Relaxed crystal structures

MgMoN2 (P63/mmc), relaxed in r2SCANh:
{"group": "P6_3/mmc", "cell": {"a": 2.899, "c": 10.501}, "sites": [["Mg", "2a", 0, 0, 0], ["Mo", "2c", "1/3", "2/3", 0.25], ["N", "4f", "1/3", "2/3", 0.6277]]}

NbMoN2 (Pmmn), relaxed in r2SCAN:
{"group": "Pmmn", "origin": 2, "cell": {"a": 2.936, "b": 5.542, "c": 5.08}, "sites": [["Nb", "2a", 0.25, 0.25, 0.0816], ["Mo", "2b", 0.25, 0.75, 0.4156], ["N", "4e", 0.25, 0.4989, 0.7459]]}

CsMoN2 (Pbcm), relaxed in r2SCAN:
{"group": "Pbcm", "cell": {"a": 8.651, "b": 6.147, "c": 12.3}, "sites": [["Cs", "4c", 0.3741, 0.25, 0], ["Cs", "4d", 0.1243, 0.22, 0.25], ["Mo", "4c", 0.8744, 0.25, 0], ["Mo", "4d", 0.376, 0.7292, 0.25], ["N", "4a", 0, 0, 0], ["N", "4d", 0.4821, 0.461, 0.25], ["N", "8e", 0.2513, 0.7481, 0.125]]}

KMoN2 (I-42d), relaxed in r2SCAN:
{"group": "I-42d", "cell": {"a": 5.774, "c": 8.605}, "sites": [["Mo", "4a", 0, 0, 0], ["K", "4b", 0, 0, 0.5], ["N", "8d", 0.0971, 0.25, 0.125]]}
